Relaxed surfaces of ScHoSe (P4/nmm)

Miller indices refer to the conventional cell with roughly a = 4.0 Å, c = 9.3 Å. A slab's termination, or an adsorbate's site, needn't be the most stable one. Unless it was free, the lattice is the bulk crystal's, which may come from another functional.

A (001) slab (4 Ho, 4 Sc and 4 Se atoms), relaxed in r2SCAN:
12
Lattice="3.969 0 0 0 3.969 0 0 0 31.5451" pbc="T T F"
Se 0.992 0.992 7.6
Ho 2.977 2.977 8.32
Sc 0.992 0.992 10.408
Sc 2.977 2.977 11.797
Ho 0.992 0.992 14.006
Se 2.977 2.977 14.555
Se 0.992 0.992 16.99
Ho 2.977 2.977 17.539
Sc 0.992 0.992 19.748
Sc 2.977 2.977 21.137
Ho 0.992 0.992 23.225
Se 2.977 2.977 23.945

A (110) slab (10 Ho, 10 Sc and 10 Se atoms), relaxed in r2SCAN with the first 6 atoms held:
30
Lattice="5.613 0 0 0 9.3158 0 0 0 26.566" pbc="T T F"
Sc 2.806 0.688 13.283
Ho 0 2.873 13.283
Se 2.806 3.445 13.283
Se 0 5.871 13.283
Ho 2.806 6.443 13.283
Sc 0 8.627 13.283
Se 2.806 3.372 7.436
Se 0 5.944 7.436
Ho 0 3.019 7.811
Ho 2.806 6.297 7.811
Sc 2.806 0.712 7.85
Sc 0 8.603 7.85
Sc 0 0.726 10.467
Ho 2.806 2.839 10.471
Se 0 3.492 10.496
Se 2.806 5.824 10.496
Ho 0 6.477 10.471
Sc 2.806 8.59 10.467
Sc 0 0.726 16.099
Ho 2.806 2.839 16.095
Se 0 3.492 16.07
Se 2.806 5.824 16.07
Ho 0 6.477 16.095
Sc 2.806 8.59 16.099
Sc 2.806 0.712 18.716
Sc 0 8.603 18.716
Ho 0 3.019 18.755
Ho 2.806 6.297 18.755
Se 2.806 3.372 19.13
Se 0 5.944 19.13

A (210) slab (12 Ho, 12 Sc and 12 Se atoms), relaxed in r2SCAN:
36
Lattice="8.8749 0 0 0 9.3158 0 0 0 25.1024" pbc="T T F"
Se 0.497 5.938 7.519
Ho 0.545 3.043 7.929
Sc 0.439 8.6 7.941
Se 3.215 3.368 8.384
Ho 3.05 6.331 8.684
Sc 3.034 0.685 8.827
Se 5.797 5.934 9.215
Sc 5.911 8.635 9.401
Ho 5.764 2.991 9.579
Ho 8.415 6.45 10.298
Se 8.432 3.476 10.414
Sc 8.46 0.703 10.47
Ho 2.253 2.88 11.235
Se 2.215 5.834 11.23
Sc 2.208 8.571 11.279
Sc 4.915 0.704 11.967
Ho 4.915 6.465 12.012
Se 4.891 3.471 12.144
Se 7.534 5.845 12.958
Ho 7.51 2.851 13.09
Sc 7.51 8.612 13.136
Sc 1.342 0.745 13.824
Se 1.334 3.482 13.872
Ho 1.297 6.436 13.868
Sc 3.965 8.613 14.632
Se 3.993 5.84 14.688
Ho 4.009 2.866 14.804
Ho 6.661 6.325 15.523
Sc 6.514 0.681 15.702
Se 6.628 3.382 15.888
Sc 0.515 8.631 16.276
Ho 0.5 2.985 16.418
Se 0.335 5.948 16.719
Sc 3.111 0.716 17.162
Ho 3.005 6.273 17.173
Se 3.053 3.378 17.583

A (210) slab (24 Ho, 24 Sc and 24 Se atoms), relaxed in r2SCAN with the first 30 atoms held:
72
Lattice="9.3158 0 0 0 17.7498 0 0 0 25.9899" pbc="T T F"
Ho 2.873 7.544 11.22
Se 5.871 7.544 11.22
Sc 8.627 7.544 11.22
Ho 2.873 16.419 11.22
Se 5.871 16.419 11.22
Sc 8.627 16.419 11.22
Sc 0.688 4.881 12.107
Se 3.445 4.881 12.107
Ho 6.443 4.881 12.107
Sc 0.688 13.756 12.107
Se 3.445 13.756 12.107
Ho 6.443 13.756 12.107
Ho 2.873 2.219 12.995
Se 5.871 2.219 12.995
Sc 8.627 2.219 12.995
Ho 2.873 11.094 12.995
Se 5.871 11.094 12.995
Sc 8.627 11.094 12.995
Sc 0.688 8.431 13.882
Se 3.445 8.431 13.882
Ho 6.443 8.431 13.882
Sc 0.688 17.306 13.882
Se 3.445 17.306 13.882
Ho 6.443 17.306 13.882
Ho 2.873 5.769 14.77
Se 5.871 5.769 14.77
Sc 8.627 5.769 14.77
Ho 2.873 14.644 14.77
Se 5.871 14.644 14.77
Sc 8.627 14.644 14.77
Se 5.95 0.407 7.505
Ho 3.041 0.346 7.88
Sc 8.598 0.5 7.886
Se 3.379 6.616 8.399
Se 3.401 15.428 8.371
Ho 6.291 6.553 8.743
Sc 0.717 15.648 8.717
Ho 6.338 15.597 8.668
Sc 0.733 6.685 8.77
Se 5.966 12.805 9.221
Se 5.923 3.944 9.3
Sc 8.652 3.937 9.518
Ho 2.97 4.043 9.54
Ho 3.011 12.89 9.582
Sc 8.627 12.954 9.607
Se 3.403 10.18 10.161
Ho 6.475 1.326 10.309
Sc 0.729 1.261 10.384
Se 3.498 1.344 10.357
Sc 0.709 10.153 10.392
Ho 6.34 10.25 10.437
Ho 6.34 3.062 15.553
Sc 0.709 3.16 15.598
Se 3.498 11.968 15.633
Sc 0.729 12.052 15.605
Ho 6.475 11.986 15.681
Se 3.403 3.132 15.829
Ho 3.011 0.422 16.408
Sc 8.627 0.358 16.383
Ho 2.97 9.269 16.45
Sc 8.652 9.375 16.472
Se 5.923 9.368 16.69
Se 5.966 0.507 16.769
Sc 0.733 6.627 17.22
Ho 6.291 6.76 17.247
Sc 0.717 15.414 17.273
Ho 6.338 15.465 17.322
Se 3.379 6.696 17.591
Se 3.401 15.635 17.619
Sc 8.598 12.812 18.104
Ho 3.041 12.966 18.11
Se 5.95 12.906 18.485

A (100) slab (8 Ho, 8 Sc and 8 Se atoms), relaxed in r2SCAN:
24
Lattice="3.969 0 0 0 9.3158 0 0 0 29.2314" pbc="T T F"
Se 2.977 3.388 7.516
Sc 2.977 0.716 7.819
Ho 2.977 6.265 7.861
Ho 0.992 2.889 9.571
Se 0.992 5.843 9.717
Sc 0.992 8.609 9.708
Sc 2.977 0.721 11.581
Se 2.977 3.443 11.61
Ho 2.977 6.421 11.69
Ho 0.992 2.875 13.603
Sc 0.992 8.648 13.586
Se 0.992 5.876 13.661
Sc 2.977 0.668 15.646
Se 2.977 3.439 15.571
Ho 2.977 6.441 15.628
Ho 0.992 2.895 17.542
Se 0.992 5.872 17.622
Sc 0.992 8.595 17.651
Sc 2.977 0.707 19.524
Se 2.977 3.473 19.515
Ho 2.977 6.427 19.66
Ho 0.992 3.05 21.371
Sc 0.992 8.6 21.412
Se 0.992 5.928 21.715

A (311) slab (18 Ho, 18 Sc and 18 Se atoms), relaxed in r2SCAN with the first 20 atoms held:
54
Lattice="10.1261 0 0 4.667 11.6511 0 0 0 26.2108" pbc="T T F"
Se 4.336 4.347 11.078
Se 8.902 9.279 11.402
Ho 7.094 3.243 11.478
Sc 11.437 8.263 11.77
Sc 10.371 1.93 11.953
Ho 4.588 6.951 12.245
Se 2.78 0.914 12.321
Se 7.346 5.846 12.645
Ho 10.205 11.461 12.722
Sc 9.882 4.83 13.013
Sc 13.482 10.148 13.197
Ho 3.032 3.518 13.489
Se 5.891 9.133 13.565
Se 5.79 2.413 13.889
Ho 8.65 8.028 13.966
Sc 8.326 1.397 14.257
Sc 11.926 6.715 14.441
Ho 1.476 0.085 14.733
Se 4.336 5.7 14.809
Se 8.902 10.631 15.133
Se 9.258 7.88 7.578
Ho 7.436 1.795 7.95
Sc 11.443 6.815 8.356
Se 7.383 11.344 8.451
Sc 0.23 0.558 8.594
Se 7.33 4.445 8.722
Ho 4.632 5.656 8.726
Ho 10.007 10.092 9.033
Sc 9.909 3.537 9.337
Sc 13.489 8.872 9.532
Se 5.851 7.848 9.721
Ho 3.027 2.12 9.859
Se 5.777 1.093 10.074
Ho 8.552 6.705 10.14
Sc 12.927 11.647 10.687
Sc 11.913 5.336 10.866
Ho 6.197 10.366 11.009
Ho 7.041 4.612 15.202
Sc 11.451 9.642 15.345
Sc 10.437 3.332 15.523
Se 2.793 2.234 16.136
Ho 4.686 8.274 16.071
Ho 5.544 1.207 16.352
Se 7.386 7.13 16.49
Sc 9.875 6.106 16.679
Sc 13.454 11.441 16.874
Ho 3.23 4.886 17.178
Ho 8.605 9.322 17.485
Se 5.908 10.533 17.489
Sc 8.341 2.769 17.617
Se 5.854 3.634 17.76
Sc 11.92 8.163 17.855
Ho 1.134 1.532 18.261
Se 3.979 7.099 18.633
